Relaxed surfaces of Ca3Ga2Hf2SiO12 (I41/acd)

Miller indices refer to the conventional cell with roughly a = 12.6 Å, c = 12.4 Å. A slab's termination, or an adsorbate's site, needn't be the most stable one. Unless it was free, the lattice is the bulk crystal's, which may come from another functional.

A (100) slab (24 Ca, 16 Ga, 16 Hf, 96 O and 8 Si atoms), relaxed in r2SCAN with the first 68 atoms held:
160
Lattice="12.402 0 0 0 12.6011 0 0 0 27.633" pbc="T T F"
O 0.545 1.975 11.689
O 6.746 4.325 11.689
O 11.857 8.276 11.689
O 5.656 10.626 11.689
O 4.303 0.721 11.868
O 10.504 5.58 11.868
O 8.099 7.021 11.868
O 1.898 11.881 11.868
Hf 0 0 12.238
Hf 6.201 0 12.238
Si 1.55 3.15 12.238
Ca 4.651 3.15 12.238
Si 7.751 3.15 12.238
Ca 10.852 3.15 12.238
Hf 0 6.301 12.238
Hf 6.201 6.301 12.238
Ca 1.55 9.451 12.238
Si 4.651 9.451 12.238
Ca 7.751 9.451 12.238
Si 10.852 9.451 12.238
O 10.504 0.721 12.609
O 4.303 5.58 12.609
O 1.898 7.021 12.609
O 8.099 11.881 12.609
O 6.746 1.975 12.788
O 0.545 4.325 12.788
O 5.656 8.276 12.788
O 11.857 10.626 12.788
O 2.555 2.601 13.413
O 8.756 3.7 13.413
O 9.847 8.901 13.413
O 3.646 10 13.413
Ca 3.101 0 13.811
Ga 9.302 0 13.822
Ga 3.101 6.301 13.822
Ca 9.302 6.301 13.811
O 0.648 0.353 14.153
O 6.849 5.947 14.153
O 11.754 6.654 14.153
O 5.553 12.248 14.153
O 11.199 2.78 14.668
O 4.998 3.521 14.668
O 1.203 9.08 14.668
O 7.404 9.822 14.668
O 8.654 1.235 15.035
O 2.453 5.065 15.035
O 3.748 7.536 15.035
O 9.949 11.366 15.035
Ga 0 1.566 15.389
Ca 6.201 1.578 15.389
Hf 3.101 3.15 15.389
Hf 9.302 3.15 15.389
Ca 0 4.723 15.389
Ga 6.201 4.735 15.389
Ga 0 7.867 15.389
Ca 6.201 7.879 15.389
Hf 3.101 9.451 15.389
Hf 9.302 9.451 15.389
Ca 0 11.023 15.389
Ga 6.201 11.035 15.389
O 3.748 1.235 15.742
O 9.949 5.065 15.742
O 8.654 7.536 15.742
O 2.453 11.366 15.742
O 1.203 2.78 16.109
O 7.404 3.521 16.109
O 11.199 9.08 16.109
O 4.998 9.822 16.109
O 1.235 6.01 7.418
O 4.966 6.591 7.418
Ca 3.101 0 7.631
Ga 3.101 6.301 7.712
O 5.288 0.497 7.791
O 0.913 12.104 7.791
O 7.411 2.824 8.354
O 1.24 3.275 8.399
O 4.961 9.326 8.399
O 11.192 9.777 8.354
Ga 0.343 4.877 8.629
Ga 5.858 7.724 8.629
Ca 12.4 1.387 8.848
O 11.019 4.23 8.777
O 7.584 8.371 8.777
Ca 6.203 11.214 8.848
O 3.584 4.939 8.853
O 2.617 7.662 8.853
Ga 6.167 1.585 8.95
O 10.18 1.563 9.034
Ca 6.129 4.743 9.032
Ca 0.072 7.858 9.032
Ga 0.034 11.016 8.95
O 8.423 11.038 9.034
Hf 9.22 3.277 9.099
Hf 9.383 9.324 9.099
Hf 2.998 3.129 9.327
Hf 3.203 9.472 9.327
O 2.458 1.186 9.453
O 8.389 5.116 9.533
O 10.214 7.485 9.533
O 3.743 11.415 9.453
O 4.967 2.798 9.743
O 1.234 9.803 9.743
O 6.773 0.422 10.304
O 0.633 5.905 10.261
O 5.568 6.697 10.261
O 11.83 12.179 10.304
Ca 9.302 0 10.439
Ga 9.302 6.301 10.563
Ga 3.101 0 10.685
Ca 3.101 6.301 10.707
O 8.809 2.704 11.072
O 2.583 3.753 11.148
O 3.618 8.848 11.148
O 9.794 9.897 11.072
O 11.688 0.348 16.637
O 5.499 5.959 16.559
O 0.702 6.642 16.559
O 6.915 12.253 16.637
Ca 9.302 0 16.935
Ga 3.101 0 16.991
Ga 9.302 6.301 16.954
Ca 3.101 6.301 17.078
O 3.779 3.685 17.286
O 2.422 8.916 17.286
O 9.821 2.595 17.376
O 8.782 10.006 17.376
O 11.851 4.338 18.001
O 6.752 8.263 18.001
O 1.802 0.708 18.089
O 5.746 1.924 18.104
O 0.455 10.677 18.104
O 4.399 11.893 18.089
O 8.048 5.707 18.219
O 10.555 6.894 18.219
Hf -0.001 0.089 18.428
Hf 0.201 6.298 18.387
Hf 6 6.303 18.387
Hf 6.202 12.512 18.428
Ca 7.782 3.281 18.482
Ca 10.821 9.32 18.482
Ca 1.719 3.124 18.598
Si 4.673 3.14 18.586
Si 10.808 3.221 18.582
Si 7.795 9.38 18.582
Si 1.528 9.461 18.586
Ca 4.482 9.477 18.598
O 1.815 5.407 18.803
O 4.386 7.194 18.803
O 5.75 4.343 19.002
O 0.451 8.258 19.002
O 8.042 0.796 19.108
O 11.755 1.956 19.104
O 6.848 10.645 19.104
O 10.561 11.805 19.108
O 9.803 3.92 19.649
O 8.8 8.681 19.649
O 3.64 2.672 19.672
O 2.561 9.93 19.672
Ca 9.302 6.301 19.892
Ga 9.302 0 20.113

A (110) slab (24 Ca, 16 Ga, 16 Hf, 96 O and 8 Si atoms), relaxed in r2SCAN:
160
Lattice="10.8557 0 0 -3.7714 10.1795 0 0 0 32.8407" pbc="T T F"
O 2.023 0.343 7.602
O 8.984 0.265 7.67
O 2.345 3.358 7.833
O -1.775 7.153 7.787
Hf -0.132 0.749 8.065
Ga 3.007 1.711 8.394
Ga -1.627 8.807 8.444
O 4.781 1.69 8.507
O -0.616 2.929 8.498
Ca 6.769 6.901 8.533
Ca -0.886 5.41 8.709
O 2.117 6.535 8.659
Ca 6.452 3.1 8.789
O 7.349 9.051 8.772
Hf 2.91 4.766 8.978
O 4.862 4.909 9.153
O 7.778 4.979 9.175
O 2.186 9.193 9.444
Si 2.464 7.682 9.824
Ca 4.322 10.046 9.818
O 10.378 0.953 10.037
Si 9.884 2.51 10.029
O 2.423 1.536 10.24
O 4.089 7.624 10.2
O -0.856 8.805 10.184
O 8.268 2.378 10.278
Ca 4.627 0.536 10.559
O 6.884 7.123 10.834
O 5.6 2.854 10.915
O 2.791 4.255 10.929
Ga 7.92 5.601 10.913
Ga 4.716 4.389 11.034
O -1.132 5.988 11.041
Ca -2.994 9.408 11.014
O -0.074 3.303 11.116
O 1.614 7.106 11.103
O 6.754 0.496 11.78
Hf -0.212 7.654 11.824
Hf 1.759 2.503 11.875
O 5.686 9.515 11.891
Hf 5.215 7.571 11.973
Hf 7.205 2.437 12.123
O 7.604 4.481 12.321
O 4.821 5.566 12.373
O 0.657 9.359 12.646
O 0.874 0.876 12.702
O -1.992 8.208 12.933
O 3.499 2.059 12.979
Ca -0.942 4.493 13.039
Ca 2.495 5.779 13.02
Ga 9.933 0.602 13.145
O 8.923 2.133 13.132
O 3.536 7.961 13.074
Ga 2.46 9.472 13.077
O 1.283 3.745 13.501
O 0.299 6.524 13.504
O 6.024 2.635 13.823
O 6.393 7.466 13.765
Ca -1.07 10.167 14.15
Si 4.435 2.547 14.227
Si 7.969 7.629 14.184
Ca 6.238 5.075 14.293
O 8.418 6.125 14.644
O 4.057 4.06 14.698
O 2.886 10.048 14.794
O 9.543 0.068 14.855
Ga 0.857 3.202 15.234
Ga 0.732 7.005 15.243
O -0.931 3.683 15.282
O 2.518 6.511 15.286
Ca 4.38 8.264 15.296
O 4.205 1.445 15.42
Ca 8.133 1.907 15.392
O -2.655 8.716 15.394
O 1.232 1.42 15.624
O 0.333 8.774 15.614
O 7.242 3.956 16.203
O 5.218 6.232 16.198
Hf 3.513 5.106 16.424
Hf 8.941 5.106 16.416
Hf 1.643 10.165 16.403
Hf 7.07 10.165 16.438
O 1.815 3.956 16.638
O -0.21 6.232 16.643
O 6.66 1.42 17.217
O 5.761 8.774 17.227
O 9.633 1.445 17.42
Ca 2.705 1.907 17.449
O 2.773 8.716 17.446
Ca -1.048 8.264 17.545
Ga 6.284 3.202 17.607
O 4.497 3.683 17.559
O 7.946 6.511 17.555
Ga 6.16 7.005 17.598
O 4.115 0.068 17.985
O -2.542 10.048 18.047
O -1.371 4.06 18.143
O 2.99 6.125 18.197
Ca 0.81 5.075 18.548
Si 9.863 2.547 18.614
Si 2.541 7.629 18.657
Ca 4.358 10.167 18.691
O 0.596 2.635 19.017
O 0.965 7.466 19.076
O 6.711 3.745 19.339
O 5.727 6.524 19.337
Ga 4.505 0.602 19.696
O 3.495 2.133 19.709
Ca 4.486 4.493 19.801
Ca 7.923 5.779 19.82
O -1.892 7.961 19.766
Ga -2.968 9.472 19.763
O 8.926 2.059 19.862
O 3.436 8.208 19.908
O 6.302 0.876 20.138
O 6.085 9.359 20.195
O 2.176 4.481 20.519
O -0.607 5.566 20.468
Hf 1.777 2.437 20.717
Hf -0.213 7.571 20.867
O 0.258 9.515 20.949
Hf 7.187 2.503 20.965
Hf 5.216 7.654 21.016
O 1.326 0.496 21.061
O 5.353 3.303 21.725
O 7.042 7.106 21.738
Ga -0.711 4.389 21.806
O 4.296 5.988 21.8
Ca 2.434 9.408 21.827
O 0.172 2.854 21.926
O 8.219 4.255 21.911
Ga 2.492 5.601 21.928
O 1.456 7.123 22.007
Ca 10.054 0.536 22.282
O 7.851 1.536 22.601
O 2.84 2.378 22.562
O -1.338 7.624 22.64
O 4.571 8.805 22.657
O 4.95 0.953 22.803
Si 4.456 2.51 22.812
Si 7.892 7.682 23.017
Ca -1.106 10.046 23.023
O -3.242 9.193 23.397
O -0.566 4.909 23.688
O 2.35 4.979 23.666
Hf 8.338 4.766 23.862
Ca 1.024 3.1 24.051
Ca 4.542 5.41 24.131
O 1.921 9.051 24.069
O 7.545 6.535 24.182
O 10.209 1.69 24.333
O 4.812 2.929 24.342
Ca 1.341 6.901 24.307
Ga 8.435 1.711 24.447
Ga 3.801 8.807 24.397
Hf 5.296 0.749 24.776
O 7.773 3.358 25.008
O 3.653 7.153 25.054
O 3.557 0.265 25.17
O 7.45 0.343 25.239

A (100) slab (24 Ca, 16 Ga, 16 Hf, 96 O and 8 Si atoms), relaxed in r2SCAN with the first 64 atoms held:
160
Lattice="12.402 0 0 0 12.6011 0 0 0 27.2239" pbc="T T F"
O 5.656 1.975 11.689
O 11.857 4.325 11.689
O 6.746 8.276 11.689
O 0.545 10.626 11.689
O 1.898 0.721 11.868
O 8.099 5.58 11.868
O 10.504 7.021 11.868
O 4.303 11.881 11.868
Hf 0 0 12.238
Hf 6.201 0 12.238
Ca 1.55 3.15 12.238
Si 4.651 3.15 12.238
Ca 7.751 3.15 12.238
Si 10.852 3.15 12.238
Hf 0 6.301 12.238
Hf 6.201 6.301 12.238
Si 1.55 9.451 12.238
Ca 4.651 9.451 12.238
Si 7.751 9.451 12.238
Ca 10.852 9.451 12.238
O 8.099 0.721 12.609
O 1.898 5.58 12.609
O 4.303 7.021 12.609
O 10.504 11.881 12.609
O 11.857 1.975 12.788
O 5.656 4.325 12.788
O 0.545 8.276 12.788
O 6.746 10.626 12.788
O 3.646 2.601 13.413
O 9.847 3.7 13.413
O 8.756 8.901 13.413
O 2.555 10 13.413
Ca 3.101 0 13.811
Ga 9.302 0 13.822
Ga 3.101 6.301 13.822
Ca 9.302 6.301 13.811
O 5.553 0.353 14.153
O 11.754 5.947 14.153
O 6.849 6.654 14.153
O 0.648 12.248 14.153
O 7.404 2.78 14.668
O 1.203 3.521 14.668
O 4.998 9.08 14.668
O 11.199 9.822 14.668
O 9.949 1.235 15.035
O 3.748 5.065 15.035
O 2.453 7.536 15.035
O 8.654 11.366 15.035
Ca 0 1.578 15.389
Ga 6.201 1.566 15.389
Hf 3.101 3.15 15.389
Hf 9.302 3.15 15.389
Ga 0 4.735 15.389
Ca 6.201 4.723 15.389
Ca 0 7.879 15.389
Ga 6.201 7.867 15.389
Hf 3.101 9.451 15.389
Hf 9.302 9.451 15.389
Ga 0 11.035 15.389
Ca 6.201 11.023 15.389
O 2.453 1.235 15.742
O 8.654 5.065 15.742
O 9.949 7.536 15.742
O 3.748 11.366 15.742
Ga 9.302 0 7.347
Ga 3.101 6.301 7.347
Ca 3.101 0 7.651
Ca 9.302 6.301 7.651
O 0.897 0.407 7.831
O 7.098 5.894 7.831
O 11.505 6.707 7.831
O 5.304 12.194 7.831
O 11.206 2.795 8.398
O 5.005 3.506 8.398
O 1.196 9.095 8.398
O 7.397 9.806 8.398
O 8.652 1.254 8.617
O 2.451 5.046 8.617
O 3.75 7.555 8.617
O 9.951 11.347 8.617
Ca 6.148 1.481 9.005
Ga 0.096 1.56 8.971
Ga 6.297 4.741 8.971
Ca 12.349 4.819 9.005
Ca 6.254 7.782 9.005
Ga 12.306 7.86 8.971
Ga 6.105 11.041 8.971
Ca 0.053 11.12 9.005
Hf 9.405 3.032 9.249
Hf 3.204 3.268 9.249
Hf 2.997 9.333 9.249
Hf 9.198 9.569 9.249
O 3.665 1.288 9.429
O 9.866 5.013 9.429
O 8.737 7.589 9.429
O 2.536 11.313 9.429
O 1.251 2.849 9.698
O 7.452 3.452 9.698
O 11.151 9.149 9.698
O 4.95 9.752 9.698
O 11.78 0.38 10.278
O 5.579 5.92 10.278
O 0.622 6.681 10.278
O 6.823 12.221 10.278
Ga 3.101 0 10.667
Ca 9.302 0 10.67
Ca 3.101 6.301 10.67
Ga 9.302 6.301 10.667
O 9.839 2.519 11.101
O 3.638 3.781 11.101
O 2.563 8.82 11.101
O 8.764 10.082 11.101
O 5.009 2.784 16.076
O 11.21 3.516 16.076
O 7.393 9.085 16.076
O 1.192 9.817 16.076
O 6.86 0.334 16.583
O 0.659 5.967 16.583
O 5.542 6.634 16.583
O 11.743 12.267 16.583
Ga 3.101 0 17.021
Ga 9.302 6.301 17.021
Ca 9.302 0 17.145
Ca 3.101 6.301 17.145
O 8.702 2.546 17.273
O 2.501 3.754 17.273
O 3.7 8.847 17.273
O 9.901 10.055 17.273
O 0.637 1.931 18.024
O 6.838 4.37 18.024
O 11.765 8.231 18.024
O 5.564 10.67 18.024
O 4.36 0.738 18.117
O 10.561 5.563 18.117
O 8.042 7.039 18.117
O 1.841 11.863 18.117
Hf 6.251 0.029 18.417
Hf 0.05 6.271 18.417
Hf 6.151 6.33 18.417
Hf 12.352 12.572 18.417
Si 7.779 3.114 18.534
Si 1.578 3.187 18.534
Si 4.623 9.415 18.534
Si 10.824 9.487 18.534
Ca 4.586 3.101 18.589
Ca 10.787 3.199 18.589
Ca 7.816 9.402 18.589
Ca 1.615 9.5 18.589
O 10.674 0.883 18.823
O 4.473 5.418 18.823
O 1.728 7.184 18.823
O 7.929 11.718 18.823
O 6.702 1.963 18.992
O 0.501 4.337 18.992
O 5.7 8.264 18.992
O 11.901 10.638 18.992
O 2.616 2.736 19.659
O 8.817 3.565 19.659
O 9.786 9.037 19.659
O 3.585 9.865 19.659

A (211) slab (24 Ca, 16 Ga, 16 Hf, 96 O and 8 Si atoms), relaxed in r2SCAN with the first 59 atoms held:
160
Lattice="10.8557 0 0 -0.2293 17.6789 0 0 0 25.317" pbc="T T F"
O 9.486 8.903 10.789
O 1.154 2.715 11.165
O 6.715 6.103 11.249
Ca 8.172 2.281 11.298
O 4.141 2.879 11.344
Hf 0 4.491 11.296
Hf 5.428 4.491 11.296
Ca 2.684 6.701 11.294
Ca 8.057 11.121 11.298
Hf -0.115 13.33 11.296
Hf 5.313 13.33 11.296
Ca 2.569 15.54 11.294
O 9.702 6.266 11.427
O 1.37 0.079 11.804
Ga 4.576 1.176 11.934
Si 9.913 7.812 11.937
O 6.662 9.13 11.89
Ca 4.455 10.023 11.939
Ca 9.798 16.651 11.937
O 10.29 11.48 12.09
O 4.777 15.143 12.096
O 6.367 0.789 12.178
O 0.632 8.145 12.255
O 1.572 13.555 12.444
O 7.09 13.344 12.455
O 4.152 5.385 12.631
O 2.222 10.536 12.641
O 9.569 3.656 12.676
O 1.276 5.214 12.731
O 4.432 12.252 12.819
O 9.602 14.341 12.774
O 7.6 15.99 12.835
O 6.582 3.732 12.906
O 9.031 0.935 13.085
O 3.457 8.046 13.102
Ca 2.744 3.402 13.219
Ca 8.142 5.614 13.22
Ga 2.623 12.25 13.224
Si 8.027 14.453 13.22
O 8.976 7.932 13.279
O 3.603 1.184 13.512
O 2.603 15.967 13.637
O 8.08 10.791 13.672
Hf 1.886 0.095 13.861
Hf 7.314 0.095 13.861
Ga 10.004 2.305 13.869
Ga 4.508 6.724 13.854
Hf 1.771 8.934 13.861
Hf 7.199 8.934 13.861
Ga 9.889 11.144 13.869
Ga 4.394 15.564 13.854
O 0.939 1.902 14.086
O 6.318 7.078 14.051
O -0.061 16.684 14.211
O 5.422 9.937 14.444
Si 6.371 3.416 14.503
Ga 0.919 5.619 14.499
Ca 6.256 12.255 14.503
Ca 0.798 14.467 14.504
O 9.733 1.885 7.615
O 0.814 4.587 7.591
O 4.322 7.126 7.642
O 8.619 13.874 7.603
O 6.377 5.225 7.757
O 5 9.941 7.818
O 2.893 12.749 7.807
O 10.418 16.749 7.777
Ga 10.401 3.435 8.087
Ca 9.759 12.108 8.177
Ca 4.318 14.457 8.195
Si 5.076 5.901 8.253
O 5.016 16.632 8.344
O 4.496 1.956 8.404
O 9.933 6.919 8.44
O 10.612 10 8.532
Ga 0.796 6.252 8.582
Hf 9.295 0.207 8.663
Hf 3.6 8.808 8.682
O 8.003 10.55 8.708
O 2.417 15.957 8.704
Hf 3.753 0.032 8.799
Hf 9.171 8.77 8.815
Ga 6.226 10.668 8.827
Ga 0.623 15.82 8.8
Ga 6.182 2.214 8.908
O 1.908 7.719 8.954
O 7.293 7.836 9.147
O 7.422 0.961 9.206
Ga 8.067 14.413 9.194
O 1.907 1.117 9.319
Ca 8.091 5.625 9.284
Si 2.594 12.241 9.276
Ca 2.743 3.388 9.389
O 4.362 5.213 9.544
O 2.888 10.612 9.604
O 9.645 3.927 9.691
O 6.225 14.318 9.712
O 1.01 12.4 9.777
O 8.393 16.224 9.764
O 6.718 3.529 10.008
O 1.421 5.259 10.049
O 9.036 13.081 10.205
O 3.524 13.29 10.216
O 10.263 0.836 10.311
O 4.492 8.211 10.328
O 5.858 11.462 10.428
O 0.33 15.234 10.479
Ca 6.198 16.573 10.507
Si 0.995 1.18 10.662
Ga 6.34 7.818 10.69
Ca 0.794 10.125 10.654
O 3.92 17.548 10.702
O 0.068 9.776 14.528
O 5.339 16.992 14.531
O 7.733 14.167 14.782
O 6.83 1.893 14.915
O 4.811 3.507 14.921
O 10.006 5.626 14.932
O 2.222 12.626 14.954
O 1.376 7.319 15.12
O 10.206 12.438 15.143
O 7.236 4.564 15.239
O 4.782 14.295 15.159
O 1.888 4.292 15.301
O 2.873 9.717 15.472
O 9.707 2.848 15.572
O 4.254 6.245 15.59
O 8.004 17.158 15.595
Ca 4.569 1.291 15.753
O 7.787 8.869 15.798
Si 4.486 10.002 15.816
Ca 9.9 7.795 15.897
Ga 9.871 16.744 15.89
O 2.248 17.666 15.886
O 4.692 11.573 16.21
O 10.23 14.993 16.255
Ca 0.86 11.098 16.414
Hf 8.775 13.628 16.431
Ca 6.253 15.718 16.386
Ca 1.05 2.134 16.475
Hf 3.476 4.443 16.473
Hf 8.84 4.62 16.463
Ca 6.396 7.116 16.497
Hf 3.373 13.101 16.468
O 7.752 11.83 16.563
Ga 8.515 10.269 16.743
O 2.46 15.051 16.674
Si 3.005 16.51 16.686
O 10.563 0.434 16.949
Ca 2.956 7.577 16.918
O 4.887 8.851 16.858
Ca 8.598 1.455 16.994
O 3.235 2.56 16.999
O 8.445 6.441 17.056
O 4.395 16.95 17.238
O 10.097 9.734 17.27
O 7.602 14.564 17.556
O 2.23 12.264 17.668
O 8.481 3.417 17.885
O 2.966 5.63 17.857

A (101) slab (24 Ca, 16 Ga, 16 Hf, 96 O and 8 Si atoms), relaxed in r2SCAN with the first 83 atoms held:
160
Lattice="10.8557 0 0 -3.5421 10.2616 0 0 0 32.5366" pbc="T T F"
O 7.535 1.482 11.768
O 4.797 8.861 11.93
O 2.537 2.515 12.013
O -1.061 8.06 11.96
Ca 2.515 0.145 12.365
Ga 4.347 2.716 12.365
Ca 6.172 5.276 12.365
Ga 8.004 7.847 12.365
O 4.748 0.94 12.717
O -0.846 5.147 12.801
O -3.235 9.609 12.77
O 2.14 5.327 12.962
O 9.745 1.676 13.482
Ga 7.936 2.081 13.476
Ca 0.714 3.36 13.47
Ca 0.744 7.207 13.468
Si 4.37 8.491 13.47
O 2.795 8.938 13.578
O 4.704 3.951 13.693
O 7.568 6.667 13.728
O 4.581 6.897 13.801
O 7.579 3.852 13.866
O -0.03 9.275 14.361
Hf 5.199 0.163 14.575
Hf 10.626 0.163 14.575
O 1.548 1.323 14.578
Hf 3.428 5.294 14.575
Hf 8.855 5.294 14.575
O 5.307 9.266 14.572
O 6.885 1.313 14.789
O 2.274 3.691 15.349
O -0.724 6.736 15.284
O -0.713 3.922 15.422
O 2.151 6.638 15.457
O 4.06 1.65 15.572
Si 2.485 2.098 15.68
Ca 6.111 3.382 15.682
Ca 6.141 7.228 15.68
Ga -1.081 8.507 15.673
O -2.89 8.912 15.667
O 4.715 5.262 16.187
O 7.701 5.442 16.349
O 10.09 0.98 16.38
O 2.107 9.649 16.433
Ca 7.882 0.182 16.785
Ga 9.707 2.742 16.785
Ca 0.683 5.312 16.785
Ga 2.508 7.873 16.785
O 4.318 8.073 17.136
O 2.058 1.727 17.22
O 7.916 2.529 17.19
O -0.68 9.106 17.382
Ca 4.256 0.835 17.89
O 5.252 3.109 17.902
Ga 4.279 4.687 17.896
Si 7.913 5.966 17.89
Ca -2.913 9.813 17.888
O 6.975 7.309 17.998
O -0.176 3.538 18.147
O 1.457 7.132 18.113
O -1.368 6.287 18.22
O 2.488 4.447 18.285
O 5.735 9.87 18.781
O 6.454 0.712 18.998
Hf 1.542 2.77 18.994
Hf 6.97 2.77 18.994
O 7.486 4.828 18.991
Hf -0.229 7.9 18.994
Hf 5.199 7.9 18.994
O 4.662 5.931 19.208
O 0.595 1.093 19.704
O 3.259 2.001 19.842
O 0.91 9.514 19.769
O -1.916 8.668 19.876
O 3.422 8.492 19.991
Ga 9.66 0.852 20.093
O 8.687 2.43 20.087
Ca -1.172 4.704 20.099
Ca 2.454 5.988 20.101
Si 2.485 9.835 20.099
O 0.221 6.694 20.607
O 6.023 3.01 20.799
O 1.026 3.812 20.769
O 3.023 5.831 7.452
O 4.952 0.191 7.555
O -1.382 4.601 7.583
Ca 7.142 0.314 7.924
Ca 0.843 5.107 7.988
Ga 2.668 7.376 8.194
Ga 9.67 3.003 8.268
O 0.601 2.753 8.395
O 0.886 7.349 8.404
O 5.822 6.628 8.539
O 6.619 3.902 8.609
Ca 4.527 4.719 8.82
Ca 7.927 5.831 8.784
Si 4.45 0.702 8.976
O 8.575 1.816 9.026
O -1.854 8.096 8.986
O 3.457 1.999 9.094
O 3.602 8.629 9.082
Ga -2.825 9.484 9.427
O 6.256 9.518 9.458
O 5.921 1.108 9.663
O 2.2 4.594 9.927
Hf 1.768 2.612 10.044
Hf 5.356 7.729 10.022
Hf 6.992 2.801 10.144
Hf -0.119 7.784 10.073
O 0.391 9.81 10.064
O -0.592 5.733 10.181
O 1.16 0.652 10.428
O 4.305 6.171 10.865
O 8.245 4.284 10.955
O 7.033 7.085 11.031
O 5.367 3.522 11.096
Ca 9.691 0.796 11.213
O -0.127 3.234 11.157
Si -1.038 4.599 11.249
Ga 2.546 5.865 11.219
O 1.593 7.465 11.252
Ca 2.61 9.738 11.262
O 6.049 7.647 20.908
Ca 6.059 5.32 20.958
Ca 2.3 0.252 21.235
Ga 4.27 2.679 21.19
Ga 7.838 7.978 21.154
O 6.301 0.155 21.608
O 8.227 6.122 21.609
O 3.917 4.512 21.682
O 9.305 0.266 21.832
Si 0.613 3.43 22.289
Ca 4.345 8.677 22.32
Ca 7.96 2.075 22.443
O -0.947 3.941 22.432
O 2.349 6.778 22.393
Ga 0.558 7.273 22.355
O 3.813 1.599 22.61
O 0.844 1.855 22.572
O -2.68 9.07 22.554
O 0.212 9.042 22.843
Hf 5.301 0.034 23.336
Hf 3.286 5.295 23.31
Hf 8.754 5.365 23.301
O 1.587 4.162 23.4
O 7.091 4.173 23.467
Hf 10.5 0.427 23.619
O 5.074 6.48 23.568
O -0.549 6.54 23.674
O 2.931 9.02 24.006
O 9.292 1.736 24.196
Si 6.228 7.334 24.24
O 6.018 1.628 24.35
Ca 2.434 2.163 24.332
Ga 5.716 3.355 24.296
O 5.975 8.868 24.293
Ca -1.502 8.587 24.354
O 7.657 6.745 24.581
O 4.088 3.982 24.702
O 1.311 0.349 24.83
